Relaxed structures: I41/amd Sn(100) on Fd-3m C(111)

2 cells of Sn(100) on 7 of C(111), with [01-1] along [2-31]; the film is strained by +4.5% and −1.2% in the plane and −1.1% along its normal. The learned potential PET-MAD placed the film on the substrate, for up to three pairs of terminations. DFT then relaxed up to 6 Å on each side of the interface, with the rest of the substrate held and the rest of the film rigid, and the same atoms of each slab alone.

The interface (C98H7Sn16), relaxed in r2SCAN+rVV10:
121
Lattice="-1.2582 6.5379 0 -5.0329 -4.3586 0 0 0 38.4" pbc="T T F"
H -5.031 -1.453 6.874
H -2.515 -1.453 6.874
H -3.773 0.726 6.874
H -1.257 0.726 6.874
H -5.031 2.905 6.874
H -2.515 2.905 6.874
H -1.257 5.085 6.874
C -5.032 -1.453 7.974
C -2.516 -1.453 7.974
C -3.774 0.726 7.974
C -1.258 0.726 7.974
C -5.032 2.905 7.974
C -2.516 2.905 7.974
C -1.258 5.085 7.974
C -5.032 -2.906 8.458
C -3.774 -0.727 8.458
C -1.258 -0.727 8.458
C -5.032 1.452 8.458
C -2.516 1.452 8.458
C -3.774 3.632 8.458
C -1.258 3.632 8.458
C -5.033 -2.906 10
C -3.775 -0.727 10
C -1.258 -0.727 10
C -5.033 1.452 10
C -2.516 1.452 10
C -3.775 3.632 10
C -1.258 3.632 10
C -3.774 -2.18 10.512
C -5.033 0 10.512
C -2.516 0 10.512
C -3.774 2.179 10.512
C -1.258 2.179 10.512
C -2.516 4.358 10.512
C -1.258 6.537 10.512
C -3.775 -2.179 12.05
C -5.033 0 12.05
C -2.517 0 12.05
C 0 0 12.05
C -3.775 2.179 12.05
C -1.258 2.179 12.05
C -2.517 4.359 12.05
C -5.033 -1.453 12.563
C -2.517 -1.453 12.563
C -3.775 0.726 12.563
C -1.258 0.726 12.563
C -5.033 2.906 12.563
C -2.517 2.906 12.563
C -1.258 5.085 12.563
C -5.033 -1.453 14.104
C -2.517 -1.453 14.104
C -3.775 0.726 14.104
C -1.258 0.726 14.104
C -5.033 2.906 14.104
C -2.517 2.906 14.104
C -1.258 5.085 14.104
C -5.033 -2.906 14.618
C -3.775 -0.726 14.618
C -1.258 -0.726 14.618
C -5.033 1.453 14.618
C -2.517 1.453 14.618
C -3.775 3.632 14.618
C -1.258 3.632 14.618
C -5.033 -2.906 16.159
C -3.775 -0.726 16.159
C -1.258 -0.726 16.159
C -5.033 1.453 16.159
C -2.517 1.453 16.159
C -3.775 3.632 16.159
C -1.258 3.632 16.159
C -3.775 -2.179 16.673
C -5.033 0 16.673
C -2.517 0 16.673
C 0 0 16.673
C -3.775 2.179 16.673
C -1.258 2.179 16.673
C -2.517 4.359 16.673
C -3.771 -2.177 18.222
C -5.04 -0.004 18.214
C -2.51 0 18.214
C -0.003 -0.003 18.224
C -3.776 2.182 18.203
C -1.257 2.182 18.232
C -2.519 4.357 18.232
C -5.031 -1.454 18.728
C -2.512 -1.448 18.733
C -3.775 0.726 18.68
C -1.256 0.728 18.738
C -5.032 2.902 18.706
C -2.522 2.906 18.737
C -1.263 5.081 18.736
C -3.775 0.732 20.196
C -5.026 -1.454 20.314
C -2.52 -1.442 20.337
C -5.031 2.896 20.254
C -1.252 5.077 20.349
C -1.256 0.729 20.354
C -2.531 2.908 20.355
C -5.009 -2.908 20.75
C -3.776 -0.693 20.727
C -5.01 1.446 20.71
C -2.541 1.447 20.75
C -1.253 -0.726 20.805
C -3.809 3.64 20.771
C -1.252 3.609 20.801
Sn -3.675 0.764 22.663
Sn -3.914 -2.944 22.798
Sn -1.126 3.405 23.112
Sn -1.197 -0.687 23.168
Sn -3.05 -2.041 25.601
Sn -4.306 0.599 25.628
Sn -0.259 0.272 25.838
Sn -2.077 2.582 25.783
Sn -3.748 -2.696 28.576
Sn -1.231 -0.516 28.576
Sn -3.719 1.146 28.578
Sn -1.203 3.325 28.578
Sn -3.203 -2.217 31.459
Sn -0.687 -0.038 31.459
Sn -4.306 0.642 31.451
Sn -1.79 2.821 31.451

The slab of Fd-3m C(111) alone (C98H7), relaxed in r2SCAN+rVV10:
105
Lattice="-1.2582 6.5379 0 -5.0329 -4.3586 0 0 0 28" pbc="T T F"
H -5.031 -1.453 7.022
H -2.515 -1.453 7.022
H -3.773 0.726 7.022
H -1.257 0.726 7.022
H -5.031 2.905 7.022
H -2.515 2.905 7.022
H -1.257 5.085 7.022
C -5.032 -1.453 8.122
C -2.516 -1.453 8.122
C -3.774 0.726 8.122
C -1.258 0.726 8.122
C -5.032 2.905 8.122
C -2.516 2.905 8.122
C -1.258 5.085 8.122
C -5.032 -2.906 8.607
C -3.774 -0.727 8.607
C -1.258 -0.727 8.607
C -5.032 1.452 8.607
C -2.516 1.452 8.607
C -3.774 3.632 8.607
C -1.258 3.632 8.607
C -5.033 -2.906 10.149
C -3.775 -0.727 10.149
C -1.258 -0.727 10.149
C -5.033 1.452 10.149
C -2.516 1.452 10.149
C -3.775 3.632 10.149
C -1.258 3.632 10.149
C -3.774 -2.18 10.661
C -5.033 0 10.661
C -2.516 0 10.661
C -3.774 2.179 10.661
C -1.258 2.179 10.661
C -2.516 4.358 10.661
C -1.258 6.537 10.661
C -3.775 -2.179 12.198
C -5.033 0 12.198
C -2.517 0 12.198
C 0 0 12.198
C -3.775 2.179 12.198
C -1.258 2.179 12.198
C -2.517 4.359 12.198
C -5.033 -1.453 12.712
C -2.517 -1.453 12.712
C -3.775 0.726 12.712
C -1.258 0.726 12.712
C -5.033 2.906 12.712
C -2.517 2.906 12.712
C -1.258 5.085 12.712
C -5.033 -1.453 14.253
C -2.517 -1.453 14.253
C -3.775 0.726 14.253
C -1.258 0.726 14.253
C -5.033 2.906 14.253
C -2.517 2.906 14.253
C -1.258 5.085 14.253
C -5.033 -2.906 14.767
C -3.775 -0.726 14.767
C -1.258 -0.726 14.767
C -5.033 1.453 14.767
C -2.517 1.453 14.767
C -3.775 3.632 14.767
C -1.258 3.632 14.767
C -5.033 -2.906 16.308
C -3.775 -0.726 16.308
C -1.258 -0.726 16.308
C -5.033 1.453 16.308
C -2.517 1.453 16.308
C -3.775 3.632 16.308
C -1.258 3.632 16.308
C -3.775 -2.179 16.821
C -5.033 0 16.821
C -2.517 0 16.821
C 0 0 16.821
C -3.775 2.179 16.821
C -1.258 2.179 16.821
C -2.517 4.359 16.821
C -3.776 -2.184 18.377
C -5.033 -0.002 18.377
C -2.513 -0.001 18.379
C -6.288 2.179 18.377
C -3.77 2.175 18.38
C -1.253 2.18 18.378
C -2.515 4.359 18.378
C -5.029 -1.452 18.861
C -2.518 -1.454 18.861
C -3.774 0.722 18.862
C -1.254 0.726 18.862
C -5.029 2.901 18.862
C -2.512 2.906 18.859
C -1.257 5.086 18.863
C -5.035 -1.433 20.544
C -2.517 -1.431 20.547
C -5.033 2.927 20.549
C -1.259 5.108 20.548
C -3.775 0.748 20.551
C -1.262 0.747 20.551
C -2.517 2.926 20.552
C -5.036 -2.886 20.812
C -3.776 -0.706 20.81
C -1.26 -0.705 20.818
C -5.032 1.474 20.818
C -2.518 1.474 20.816
C -3.774 3.654 20.814
C -1.259 3.654 20.815

The strained slab of I41/amd Sn(100) alone (Sn16), relaxed in r2SCAN+rVV10:
16
Lattice="-1.2582 6.5379 0 -5.0329 -4.3586 0 0 0 22.4" pbc="T T F"
Sn -4.04 0.812 6.742
Sn -1.524 2.989 6.698
Sn -4.073 -3.037 7.176
Sn -1.566 -0.849 7.186
Sn -4.376 0.542 9.688
Sn -1.735 2.829 9.661
Sn -3.03 -2.16 9.852
Sn -0.551 0.084 9.854
Sn -3.765 -2.747 12.666
Sn -1.249 -0.567 12.666
Sn -3.737 1.094 12.668
Sn -1.22 3.274 12.668
Sn -3.22 -2.269 15.549
Sn -0.704 -0.089 15.549
Sn -4.324 0.591 15.541
Sn -1.807 2.77 15.541
